Relaxed structures from a DFT study of an adlayer of Cp on Ir(211)

They can include metastable forms and reference structures, such as a clean host or a free molecule. Learned potentials proposed many of the starting structures, and made any amorphous part.

A slab (C20H20Ir120), relaxed in rev-vdW-DF2 with the first 60 atoms held:
160
Lattice="13.643 0 0 -2.7286 13.3674 0 0 0 27.5" pbc="T T F"
Ir 6.822 0 6
Ir -0.273 1.337 6
Ir 6.276 2.674 6
Ir -0.819 4.01 6
Ir 5.73 5.347 6
Ir -1.364 6.684 6
Ir 5.184 8.02 6
Ir -1.91 9.357 6
Ir 4.639 10.694 6
Ir -2.456 12.031 6
Ir 2.183 0.446 6.788
Ir 8.732 1.782 6.788
Ir 1.637 3.119 6.788
Ir 8.186 4.456 6.788
Ir 1.091 5.792 6.788
Ir 7.64 7.129 6.788
Ir 0.546 8.466 6.788
Ir 7.094 9.803 6.788
Ir 0 11.139 6.788
Ir 6.549 12.476 6.788
Ir 11.187 0.891 7.575
Ir 4.093 2.228 7.575
Ir 10.642 3.565 7.575
Ir 3.547 4.901 7.575
Ir 10.096 6.238 7.575
Ir 3.002 7.575 7.575
Ir 9.55 8.912 7.575
Ir 2.456 10.248 7.575
Ir 9.004 11.585 7.575
Ir 1.91 12.922 7.575
Ir 0 0 8.363
Ir 6.549 1.337 8.363
Ir -0.546 2.674 8.363
Ir 6.003 4.01 8.363
Ir -1.091 5.347 8.363
Ir 5.457 6.684 8.363
Ir -1.637 8.02 8.363
Ir 4.912 9.357 8.363
Ir -2.183 10.694 8.363
Ir 4.366 12.031 8.363
Ir 9.004 0.446 9.151
Ir 1.91 1.782 9.151
Ir 8.459 3.119 9.151
Ir 1.364 4.456 9.151
Ir 7.913 5.792 9.151
Ir 0.819 7.129 9.151
Ir 7.367 8.466 9.151
Ir 0.273 9.803 9.151
Ir 6.822 11.139 9.151
Ir -0.273 12.476 9.151
Ir 4.366 0.891 9.938
Ir 10.914 2.228 9.938
Ir 3.82 3.565 9.938
Ir 10.369 4.901 9.938
Ir 3.274 6.238 9.938
Ir 9.823 7.575 9.938
Ir 2.729 8.912 9.938
Ir 9.277 10.248 9.938
Ir 2.183 11.585 9.938
Ir 8.732 12.922 9.938
Ir 6.797 0.001 10.725
Ir 13.348 1.337 10.721
Ir 6.253 2.67 10.728
Ir 12.799 4.002 10.732
Ir 5.707 5.332 10.72
Ir 12.253 6.679 10.719
Ir 5.157 8.014 10.714
Ir 11.704 9.345 10.715
Ir 4.608 10.695 10.717
Ir 11.16 12.034 10.718
Ir 2.158 0.455 11.476
Ir 8.712 1.786 11.477
Ir 1.622 3.108 11.479
Ir 8.168 4.439 11.476
Ir 1.073 5.778 11.456
Ir 7.616 7.118 11.453
Ir 0.517 8.456 11.451
Ir 7.065 9.801 11.455
Ir -0.029 11.139 11.459
Ir 6.523 12.481 11.459
Ir 11.195 0.896 12.323
Ir 4.092 2.235 12.286
Ir 10.644 3.556 12.287
Ir 3.555 4.905 12.322
Ir 10.106 6.222 12.278
Ir 3.003 7.569 12.271
Ir 9.541 8.941 12.285
Ir 2.457 10.218 12.287
Ir 9.008 11.591 12.275
Ir 1.919 12.938 12.278
Ir 0.001 0.006 13.105
Ir 6.551 1.341 13.125
Ir -0.542 2.677 13.132
Ir 6.007 4.008 13.132
Ir -1.088 5.35 13.133
Ir 5.456 6.682 13.097
Ir 4.913 9.354 13.095
Ir 11.458 10.688 13.085
Ir 11.999 8.023 13.15
Ir 4.363 12.028 13.15
Ir 8.974 0.41 13.766
Ir 1.326 4.478 13.767
Ir 7.869 5.82 13.758
Ir 0.759 7.132 13.753
Ir 7.349 8.46 13.771
Ir 0.247 9.799 13.773
Ir 6.773 11.117 13.753
Ir -0.296 12.44 13.756
Ir 1.851 1.761 13.909
Ir 8.395 3.116 13.906
Ir 9.723 7.55 14.488
Ir 2.081 11.568 14.488
Ir 4.293 0.83 14.562
Ir 10.825 2.196 14.563
Ir 3.729 3.559 14.56
Ir 10.278 4.929 14.559
Ir 3.217 6.268 14.56
Ir 2.674 8.948 14.634
Ir 9.239 10.193 14.638
Ir 8.685 12.873 14.564
C 2.054 1.786 16.088
C 8.579 3.177 16.084
H 5.218 8.991 16.172
H -2.035 11.19 16.166
C 4.258 8.489 16.275
C 10.527 11.261 16.275
C 3.161 0.816 16.388
C 9.66 2.18 16.373
C 2.66 3.127 16.373
C 9.22 4.502 16.382
C 4.106 7.018 16.358
C 9.791 12.543 16.363
H 1.057 1.581 16.499
H 7.575 2.984 16.483
C 2.695 6.766 16.591
C 2.038 8.101 16.642
C 8.341 10.712 16.647
C 8.398 12.2 16.594
H 13.009 0.089 16.705
H 9.415 1.174 16.714
C 4.379 1.539 16.657
C 10.897 2.864 16.658
C 4.067 2.98 16.655
H 2.042 3.957 16.715
C 10.622 4.313 16.658
H 8.636 5.353 16.736
H 4.931 6.379 16.68
C 3.047 9.123 16.726
C 9.681 10.189 16.724
H 0.229 13.175 16.75
H 0.994 8.244 16.918
H 7.452 10.16 16.946
H 9.998 9.225 17.115
H 2.943 10.132 17.12
H 5.25 1.126 17.167
H 11.747 2.431 17.188
H 4.682 3.713 17.18
H 11.264 5.034 17.165
H 2.296 5.927 17.163
H 7.692 12.806 17.164

A slab (C25H25Ir120), relaxed in rev-vdW-DF2 with the first 60 atoms held:
170
Lattice="13.643 0 0 -2.7286 13.3674 0 0 0 27.5" pbc="T T F"
Ir 6.822 0 6
Ir -0.273 1.337 6
Ir 6.276 2.674 6
Ir -0.819 4.01 6
Ir 5.73 5.347 6
Ir -1.364 6.684 6
Ir 5.184 8.02 6
Ir -1.91 9.357 6
Ir 4.639 10.694 6
Ir -2.456 12.031 6
Ir 2.183 0.446 6.788
Ir 8.732 1.782 6.788
Ir 1.637 3.119 6.788
Ir 8.186 4.456 6.788
Ir 1.091 5.792 6.788
Ir 7.64 7.129 6.788
Ir 0.546 8.466 6.788
Ir 7.094 9.803 6.788
Ir 0 11.139 6.788
Ir 6.549 12.476 6.788
Ir 11.187 0.891 7.575
Ir 4.093 2.228 7.575
Ir 10.642 3.565 7.575
Ir 3.547 4.901 7.575
Ir 10.096 6.238 7.575
Ir 3.002 7.575 7.575
Ir 9.55 8.912 7.575
Ir 2.456 10.248 7.575
Ir 9.004 11.585 7.575
Ir 1.91 12.922 7.575
Ir 0 0 8.363
Ir 6.549 1.337 8.363
Ir -0.546 2.674 8.363
Ir 6.003 4.01 8.363
Ir -1.091 5.347 8.363
Ir 5.457 6.684 8.363
Ir -1.637 8.02 8.363
Ir 4.912 9.357 8.363
Ir -2.183 10.694 8.363
Ir 4.366 12.031 8.363
Ir 9.004 0.446 9.151
Ir 1.91 1.782 9.151
Ir 8.459 3.119 9.151
Ir 1.364 4.456 9.151
Ir 7.913 5.792 9.151
Ir 0.819 7.129 9.151
Ir 7.367 8.466 9.151
Ir 0.273 9.803 9.151
Ir 6.822 11.139 9.151
Ir -0.273 12.476 9.151
Ir 4.366 0.891 9.938
Ir 10.914 2.228 9.938
Ir 3.82 3.565 9.938
Ir 10.369 4.901 9.938
Ir 3.274 6.238 9.938
Ir 9.823 7.575 9.938
Ir 2.729 8.912 9.938
Ir 9.277 10.248 9.938
Ir 2.183 11.585 9.938
Ir 8.732 12.922 9.938
Ir 13.359 1.329 10.7
Ir 6.25 2.661 10.715
Ir 12.8 4.004 10.706
Ir 5.702 5.349 10.713
Ir 12.254 6.685 10.711
Ir 5.157 8.022 10.722
Ir 11.71 9.355 10.719
Ir 4.611 10.689 10.742
Ir 11.163 12.022 10.715
Ir 4.066 13.362 10.742
Ir 8.161 4.452 11.45
Ir 2.159 0.43 11.456
Ir 8.698 1.772 11.46
Ir 1.62 3.113 11.452
Ir 1.075 5.796 11.451
Ir 7.61 7.135 11.478
Ir 0.532 8.472 11.477
Ir 7.062 9.79 11.473
Ir -0.013 11.111 11.487
Ir 6.509 12.469 11.465
Ir 11.184 0.925 12.285
Ir 4.102 2.242 12.287
Ir 10.644 3.571 12.264
Ir 3.558 4.91 12.281
Ir 10.1 6.243 12.308
Ir 3.012 7.576 12.34
Ir 9.543 8.897 12.275
Ir 2.458 10.248 12.315
Ir 9.007 11.578 12.274
Ir 1.923 12.897 12.285
Ir 13.635 0.012 13.125
Ir -0.536 2.675 13.073
Ir 6.015 4.018 13.088
Ir -1.083 5.35 13.089
Ir 5.462 6.697 13.096
Ir 11.981 8.008 13.076
Ir 4.898 9.357 13.145
Ir 11.438 10.693 13.087
Ir 6.551 1.364 13.297
Ir 4.353 12.02 13.314
Ir 8.45 3.159 13.745
Ir 1.318 4.44 13.746
Ir 0.796 7.067 13.742
Ir 9.026 0.453 13.788
Ir 1.87 1.776 13.778
Ir 7.901 5.767 13.759
Ir 6.826 11.142 13.75
Ir -0.352 12.494 13.759
Ir 7.308 8.463 13.915
Ir 0.132 9.765 13.936
Ir 4.219 0.853 14.51
Ir 3.766 3.545 14.549
Ir 8.687 12.899 14.494
Ir 10.943 2.201 14.638
Ir 10.371 4.882 14.559
Ir 3.231 6.215 14.642
Ir 9.742 7.547 14.561
Ir 2.59 8.863 14.615
Ir 9.207 10.27 14.56
Ir 2.023 11.599 14.628
C 6.877 1.304 15.476
C 4.553 12.341 15.505
C 7.996 0.295 15.578
H 7.093 2.326 15.823
H 5.085 11.463 15.896
C 5.637 0.673 16.038
H -0.843 8.148 16.043
C -0.032 8.875 15.988
C -0.212 10.292 16.036
H -0.303 3.156 16.102
C 7.5 8.531 16.09
C 3.201 12.568 16.093
C 12.263 3.253 16.225
H 5.912 6.019 16.15
H -1.174 10.789 16.163
C 11.56 4.556 16.312
C 4.924 5.586 16.294
H 8.668 0.392 16.45
C 4.668 4.142 16.381
C 8.582 7.531 16.374
C 1.366 8.566 16.384
C 8.147 9.854 16.386
C 1.073 10.928 16.43
H 6.501 8.35 16.509
C 3.239 3.988 16.595
C 10.169 4.253 16.605
H 12.085 5.466 16.609
C 2.031 9.814 16.639
C 11.403 2.209 16.719
C 10.079 2.77 16.674
H 5.441 3.445 16.709
C 2.674 5.364 16.656
C 3.762 6.313 16.707
H 8.344 6.524 16.718
C 9.822 8.212 16.657
C 9.549 9.663 16.659
H 7.569 10.706 16.745
H 5.21 1.128 16.948
H 1.6 7.639 16.9
H 9.183 2.249 17.003
H 1.658 5.561 16.996
H 11.708 1.245 17.122
H 2.769 3.149 17.109
H 3.757 7.326 17.106
H 3.041 12.106 17.075
H 9.507 4.881 17.204
H 10.661 7.775 17.203
H 10.182 10.379 17.184
H 1.02 11.739 17.163
H 2.926 9.917 17.254

A slab (C25H25Ir120), relaxed in rev-vdW-DF2 with the first 60 atoms held:
170
Lattice="13.643 0 0 -2.7286 13.3674 0 0 0 27.5" pbc="T T F"
Ir 6.822 0 6
Ir -0.273 1.337 6
Ir 6.276 2.674 6
Ir -0.819 4.01 6
Ir 5.73 5.347 6
Ir -1.364 6.684 6
Ir 5.184 8.02 6
Ir -1.91 9.357 6
Ir 4.639 10.694 6
Ir -2.456 12.031 6
Ir 2.183 0.446 6.788
Ir 8.732 1.782 6.788
Ir 1.637 3.119 6.788
Ir 8.186 4.456 6.788
Ir 1.091 5.792 6.788
Ir 7.64 7.129 6.788
Ir 0.546 8.466 6.788
Ir 7.094 9.803 6.788
Ir 0 11.139 6.788
Ir 6.549 12.476 6.788
Ir 11.187 0.891 7.575
Ir 4.093 2.228 7.575
Ir 10.642 3.565 7.575
Ir 3.547 4.901 7.575
Ir 10.096 6.238 7.575
Ir 3.002 7.575 7.575
Ir 9.55 8.912 7.575
Ir 2.456 10.248 7.575
Ir 9.004 11.585 7.575
Ir 1.91 12.922 7.575
Ir 0 0 8.363
Ir 6.549 1.337 8.363
Ir -0.546 2.674 8.363
Ir 6.003 4.01 8.363
Ir -1.091 5.347 8.363
Ir 5.457 6.684 8.363
Ir -1.637 8.02 8.363
Ir 4.912 9.357 8.363
Ir -2.183 10.694 8.363
Ir 4.366 12.031 8.363
Ir 9.004 0.446 9.151
Ir 1.91 1.782 9.151
Ir 8.459 3.119 9.151
Ir 1.364 4.456 9.151
Ir 7.913 5.792 9.151
Ir 0.819 7.129 9.151
Ir 7.367 8.466 9.151
Ir 0.273 9.803 9.151
Ir 6.822 11.139 9.151
Ir -0.273 12.476 9.151
Ir 4.366 0.891 9.938
Ir 10.914 2.228 9.938
Ir 3.82 3.565 9.938
Ir 10.369 4.901 9.938
Ir 3.274 6.238 9.938
Ir 9.823 7.575 9.938
Ir 2.729 8.912 9.938
Ir 9.277 10.248 9.938
Ir 2.183 11.585 9.938
Ir 8.732 12.922 9.938
Ir 13.359 1.329 10.7
Ir 6.25 2.661 10.715
Ir 12.8 4.004 10.706
Ir 5.702 5.349 10.713
Ir 12.254 6.685 10.711
Ir 5.157 8.022 10.722
Ir 11.71 9.355 10.719
Ir 4.611 10.688 10.742
Ir 11.163 12.023 10.714
Ir 4.066 13.362 10.742
Ir 8.161 4.452 11.45
Ir 2.159 0.431 11.456
Ir 8.697 1.772 11.46
Ir 1.62 3.113 11.452
Ir 1.075 5.796 11.451
Ir 7.61 7.135 11.478
Ir 0.532 8.472 11.477
Ir 7.062 9.79 11.473
Ir -0.014 11.111 11.487
Ir 6.509 12.468 11.465
Ir 11.184 0.925 12.285
Ir 4.102 2.242 12.287
Ir 10.644 3.57 12.264
Ir 3.558 4.91 12.281
Ir 10.1 6.243 12.308
Ir 3.012 7.575 12.341
Ir 9.543 8.897 12.275
Ir 2.457 10.248 12.315
Ir 9.006 11.578 12.274
Ir 1.923 12.897 12.285
Ir 13.635 0.012 13.125
Ir -0.536 2.675 13.073
Ir 6.015 4.018 13.088
Ir -1.083 5.35 13.089
Ir 5.462 6.697 13.096
Ir 11.981 8.008 13.076
Ir 4.898 9.357 13.145
Ir 11.437 10.693 13.087
Ir 6.551 1.364 13.297
Ir 4.353 12.02 13.314
Ir 8.45 3.159 13.745
Ir 1.318 4.44 13.746
Ir 0.795 7.067 13.742
Ir 9.026 0.452 13.788
Ir 1.87 1.776 13.778
Ir 7.901 5.766 13.759
Ir 6.826 11.142 13.75
Ir -0.352 12.494 13.759
Ir 7.308 8.463 13.915
Ir 0.132 9.766 13.936
Ir 4.219 0.853 14.51
Ir 3.767 3.546 14.548
Ir 8.686 12.899 14.494
Ir 10.943 2.201 14.638
Ir 10.37 4.881 14.559
Ir 3.232 6.215 14.644
Ir 9.741 7.547 14.561
Ir 2.588 8.863 14.615
Ir 9.207 10.27 14.56
Ir 2.023 11.599 14.628
C 6.877 1.304 15.476
C 4.553 12.341 15.505
C 7.996 0.294 15.578
H 7.093 2.325 15.823
H 5.084 11.463 15.895
C 5.637 0.673 16.039
H -0.85 8.152 16.041
C -0.037 8.877 15.987
C -0.212 10.294 16.035
H -0.303 3.158 16.102
H 5.903 6.038 16.148
C 7.5 8.532 16.09
C 3.201 12.567 16.093
C 12.262 3.253 16.225
H -1.173 10.794 16.162
C 11.558 4.556 16.312
C 4.918 5.598 16.29
H 8.668 0.391 16.45
C 4.672 4.151 16.376
C 8.581 7.531 16.373
C 1.361 8.564 16.382
C 8.148 9.854 16.386
C 1.073 10.927 16.43
H 6.5 8.352 16.509
C 3.245 3.986 16.595
C 10.167 4.251 16.605
H 12.083 5.466 16.61
C 2.029 9.809 16.639
C 11.403 2.209 16.719
C 10.079 2.769 16.674
H 5.452 3.46 16.702
C 2.671 5.359 16.658
C 3.752 6.315 16.711
H 8.342 6.524 16.717
C 9.821 8.211 16.657
C 9.55 9.662 16.659
H 7.571 10.707 16.746
H 5.21 1.128 16.948
H 1.591 7.635 16.897
H 9.183 2.247 17.003
H 1.653 5.548 16.995
H 11.709 1.245 17.122
H 2.784 3.144 17.112
H 3.739 7.326 17.113
H 3.041 12.105 17.075
H 9.505 4.879 17.204
H 10.66 7.774 17.203
H 10.184 10.377 17.184
H 1.022 11.737 17.164
H 2.923 9.91 17.256

A slab (C25H25Ir120), relaxed in rev-vdW-DF2 with the first 60 atoms held:
170
Lattice="13.643 0 0 -2.7286 13.3674 0 0 0 27.5" pbc="T T F"
Ir 6.822 0 6
Ir -0.273 1.337 6
Ir 6.276 2.674 6
Ir -0.819 4.01 6
Ir 5.73 5.347 6
Ir -1.364 6.684 6
Ir 5.184 8.02 6
Ir -1.91 9.357 6
Ir 4.639 10.694 6
Ir -2.456 12.031 6
Ir 2.183 0.446 6.788
Ir 8.732 1.782 6.788
Ir 1.637 3.119 6.788
Ir 8.186 4.456 6.788
Ir 1.091 5.792 6.788
Ir 7.64 7.129 6.788
Ir 0.546 8.466 6.788
Ir 7.094 9.803 6.788
Ir 0 11.139 6.788
Ir 6.549 12.476 6.788
Ir 11.187 0.891 7.575
Ir 4.093 2.228 7.575
Ir 10.642 3.565 7.575
Ir 3.547 4.901 7.575
Ir 10.096 6.238 7.575
Ir 3.002 7.575 7.575
Ir 9.55 8.912 7.575
Ir 2.456 10.248 7.575
Ir 9.004 11.585 7.575
Ir 1.91 12.922 7.575
Ir 0 0 8.363
Ir 6.549 1.337 8.363
Ir -0.546 2.674 8.363
Ir 6.003 4.01 8.363
Ir -1.091 5.347 8.363
Ir 5.457 6.684 8.363
Ir -1.637 8.02 8.363
Ir 4.912 9.357 8.363
Ir -2.183 10.694 8.363
Ir 4.366 12.031 8.363
Ir 9.004 0.446 9.151
Ir 1.91 1.782 9.151
Ir 8.459 3.119 9.151
Ir 1.364 4.456 9.151
Ir 7.913 5.792 9.151
Ir 0.819 7.129 9.151
Ir 7.367 8.466 9.151
Ir 0.273 9.803 9.151
Ir 6.822 11.139 9.151
Ir -0.273 12.476 9.151
Ir 4.366 0.891 9.938
Ir 10.914 2.228 9.938
Ir 3.82 3.565 9.938
Ir 10.369 4.901 9.938
Ir 3.274 6.238 9.938
Ir 9.823 7.575 9.938
Ir 2.729 8.912 9.938
Ir 9.277 10.248 9.938
Ir 2.183 11.585 9.938
Ir 8.732 12.922 9.938
Ir 13.362 1.33 10.697
Ir 6.249 2.662 10.717
Ir 12.799 4.003 10.706
Ir 5.702 5.35 10.713
Ir 12.253 6.684 10.714
Ir 5.157 8.023 10.722
Ir 11.711 9.354 10.719
Ir 4.61 10.69 10.741
Ir 11.164 12.022 10.714
Ir 4.066 13.363 10.742
Ir 1.621 3.114 11.449
Ir 2.161 0.43 11.455
Ir 8.697 1.772 11.461
Ir 8.161 4.455 11.45
Ir 1.071 5.795 11.454
Ir 7.607 7.136 11.475
Ir 0.53 8.473 11.477
Ir 7.06 9.79 11.473
Ir -0.013 11.112 11.487
Ir 6.506 12.467 11.463
Ir 11.192 0.906 12.261
Ir 4.099 2.244 12.287
Ir 10.646 3.569 12.271
Ir 3.554 4.912 12.282
Ir 10.099 6.242 12.31
Ir 3.011 7.579 12.34
Ir 9.543 8.897 12.274
Ir 2.457 10.251 12.315
Ir 9.006 11.577 12.27
Ir 1.925 12.898 12.285
Ir 13.636 0.011 13.123
Ir -0.537 2.675 13.083
Ir 6.012 4.024 13.089
Ir -1.086 5.35 13.098
Ir 5.46 6.701 13.096
Ir 11.98 8.008 13.078
Ir 4.895 9.361 13.145
Ir 11.438 10.691 13.087
Ir 6.552 1.371 13.292
Ir 4.357 12.029 13.324
Ir 1.312 4.437 13.746
Ir 0.796 7.07 13.743
Ir 6.824 11.149 13.749
Ir 9.025 0.46 13.796
Ir 1.866 1.777 13.776
Ir 8.446 3.168 13.757
Ir 7.902 5.769 13.759
Ir -0.351 12.493 13.758
Ir 7.305 8.471 13.908
Ir 0.132 9.768 13.938
Ir 4.215 0.854 14.508
Ir 3.762 3.547 14.549
Ir 8.688 12.91 14.488
Ir 10.945 2.214 14.551
Ir 10.379 4.886 14.577
Ir 3.228 6.216 14.641
Ir 9.733 7.553 14.565
Ir 2.589 8.864 14.615
Ir 9.205 10.275 14.557
Ir 2.027 11.602 14.629
C 6.859 1.324 15.473
C 4.565 12.368 15.516
C 7.992 0.332 15.585
H 7.063 2.349 15.812
H 5.106 11.497 15.91
C 5.628 0.68 16.038
H -0.845 8.157 16.049
C -0.033 8.882 15.99
C -0.208 10.3 16.038
C 7.477 8.561 16.081
C 3.206 12.578 16.093
H 5.909 6.015 16.151
H -1.17 10.799 16.166
H 12.999 2.624 16.341
C 11.982 3.01 16.274
C 11.673 4.465 16.282
C 4.921 5.584 16.295
C 4.662 4.14 16.384
H 12.453 5.223 16.368
C 8.548 7.553 16.366
C 1.366 8.571 16.384
C 8.133 9.879 16.38
C 1.077 10.934 16.432
H 8.66 0.464 16.456
H 6.475 8.386 16.495
C 3.232 3.99 16.595
C 2.034 9.817 16.64
H 5.432 3.442 16.712
C 2.67 5.367 16.655
C 3.76 6.314 16.706
H 8.291 6.548 16.701
C 9.794 8.223 16.657
C 9.532 9.676 16.658
H 7.561 10.737 16.736
C 10.804 2.324 16.779
C 10.32 4.612 16.786
H 5.196 1.131 16.947
H 1.598 7.643 16.901
C 9.798 3.302 17.027
H 1.654 5.564 16.996
H 2.757 3.151 17.106
H 3.755 7.327 17.104
H 3.046 12.114 17.075
H 10.78 1.306 17.163
H 9.911 5.509 17.244
H 10.629 7.784 17.208
H 10.169 10.387 17.186
H 1.026 11.745 17.165
H 2.929 9.919 17.254
H 8.787 3.086 17.373

A slab (C25H25Ir120), relaxed in rev-vdW-DF2 with the first 60 atoms held:
170
Lattice="13.643 0 0 -2.7286 13.3674 0 0 0 27.5" pbc="T T F"
Ir 6.822 0 6
Ir -0.273 1.337 6
Ir 6.276 2.674 6
Ir -0.819 4.01 6
Ir 5.73 5.347 6
Ir -1.364 6.684 6
Ir 5.184 8.02 6
Ir -1.91 9.357 6
Ir 4.639 10.694 6
Ir -2.456 12.031 6
Ir 2.183 0.446 6.788
Ir 8.732 1.782 6.788
Ir 1.637 3.119 6.788
Ir 8.186 4.456 6.788
Ir 1.091 5.792 6.788
Ir 7.64 7.129 6.788
Ir 0.546 8.466 6.788
Ir 7.094 9.803 6.788
Ir 0 11.139 6.788
Ir 6.549 12.476 6.788
Ir 11.187 0.891 7.575
Ir 4.093 2.228 7.575
Ir 10.642 3.565 7.575
Ir 3.547 4.901 7.575
Ir 10.096 6.238 7.575
Ir 3.002 7.575 7.575
Ir 9.55 8.912 7.575
Ir 2.456 10.248 7.575
Ir 9.004 11.585 7.575
Ir 1.91 12.922 7.575
Ir 0 0 8.363
Ir 6.549 1.337 8.363
Ir -0.546 2.674 8.363
Ir 6.003 4.01 8.363
Ir -1.091 5.347 8.363
Ir 5.457 6.684 8.363
Ir -1.637 8.02 8.363
Ir 4.912 9.357 8.363
Ir -2.183 10.694 8.363
Ir 4.366 12.031 8.363
Ir 9.004 0.446 9.151
Ir 1.91 1.782 9.151
Ir 8.459 3.119 9.151
Ir 1.364 4.456 9.151
Ir 7.913 5.792 9.151
Ir 0.819 7.129 9.151
Ir 7.367 8.466 9.151
Ir 0.273 9.803 9.151
Ir 6.822 11.139 9.151
Ir -0.273 12.476 9.151
Ir 4.366 0.891 9.938
Ir 10.914 2.228 9.938
Ir 3.82 3.565 9.938
Ir 10.369 4.901 9.938
Ir 3.274 6.238 9.938
Ir 9.823 7.575 9.938
Ir 2.729 8.912 9.938
Ir 9.277 10.248 9.938
Ir 2.183 11.585 9.938
Ir 8.732 12.922 9.938
Ir 13.363 1.329 10.695
Ir 6.249 2.662 10.716
Ir 12.8 4.002 10.707
Ir 5.702 5.351 10.714
Ir 12.251 6.684 10.717
Ir 5.157 8.023 10.722
Ir 11.71 9.355 10.718
Ir 4.61 10.688 10.741
Ir 11.164 12.023 10.714
Ir 4.066 13.363 10.74
Ir 1.625 3.114 11.447
Ir 8.162 4.455 11.449
Ir 2.161 0.432 11.456
Ir 8.695 1.774 11.461
Ir 1.069 5.794 11.457
Ir 7.612 7.135 11.481
Ir 0.531 8.473 11.477
Ir 7.062 9.79 11.474
Ir -0.013 11.112 11.487
Ir 6.505 12.468 11.463
Ir 11.188 0.909 12.261
Ir 4.101 2.246 12.287
Ir 10.644 3.571 12.268
Ir 3.555 4.914 12.282
Ir 10.104 6.232 12.33
Ir 3.012 7.581 12.339
Ir 9.543 8.9 12.276
Ir 2.457 10.252 12.315
Ir 9.006 11.581 12.267
Ir 1.925 12.899 12.286
Ir 13.634 0.013 13.123
Ir -0.535 2.675 13.078
Ir 6.01 4.027 13.087
Ir -1.087 5.349 13.086
Ir 5.462 6.703 13.096
Ir 11.983 8.009 13.078
Ir 4.899 9.36 13.145
Ir 11.438 10.693 13.086
Ir 6.553 1.372 13.291
Ir 4.354 12.027 13.318
Ir 8.449 3.17 13.745
Ir 1.318 4.436 13.747
Ir 0.801 7.07 13.745
Ir 6.824 11.152 13.748
Ir 9.024 0.452 13.791
Ir 1.865 1.781 13.777
Ir 7.907 5.771 13.764
Ir -0.351 12.495 13.758
Ir 7.308 8.466 13.918
Ir 0.133 9.768 13.938
Ir 4.217 0.858 14.508
Ir 10.927 2.212 14.545
Ir 9.198 10.287 14.549
Ir 8.688 12.923 14.49
Ir 3.768 3.549 14.551
Ir 3.227 6.217 14.641
Ir 9.747 7.571 14.567
Ir 2.593 8.865 14.612
Ir 2.024 11.603 14.629
Ir 10.358 4.898 14.655
C 6.872 1.322 15.471
C 4.552 12.36 15.511
C 7.992 0.316 15.579
H 7.092 2.343 15.817
H 5.084 11.483 15.905
C 5.633 0.691 16.035
H -0.824 8.141 16.047
C -0.021 8.876 15.992
C -0.211 10.292 16.037
H -0.692 4.883 16.145
H 5.931 6.017 16.141
C 7.505 8.554 16.095
C 3.197 12.586 16.093
H -1.178 10.781 16.167
C 11.849 2.91 16.338
C 11.993 4.378 16.263
C 4.942 5.587 16.293
H 8.662 0.433 16.449
C 4.679 4.145 16.381
C 8.623 7.594 16.392
C 1.381 8.578 16.386
C 8.105 9.902 16.37
C 1.068 10.938 16.43
H 6.514 8.345 16.52
H 12.679 2.263 16.628
C 10.443 2.649 16.592
C 3.25 3.997 16.598
C 9.838 8.333 16.649
C 2.036 9.832 16.639
C 9.513 9.769 16.649
H 5.45 3.444 16.704
C 9.78 3.98 16.666
C 10.788 5.004 16.733
C 2.691 5.375 16.66
C 3.783 6.32 16.701
H 7.498 10.745 16.7
H 8.422 6.593 16.776
H 5.206 1.147 16.944
H 1.621 7.656 16.909
H 8.748 4.116 16.989
H 1.682 5.576 17.017
H 2.778 3.159 17.113
H 3.782 7.335 17.094
H 3.034 12.127 17.076
H 10.063 1.793 17.151
H 10.699 5.988 17.183
H 10.71 7.955 17.185
H 2.932 9.943 17.249
H 10.117 10.51 17.174
H 1.011 11.751 17.16
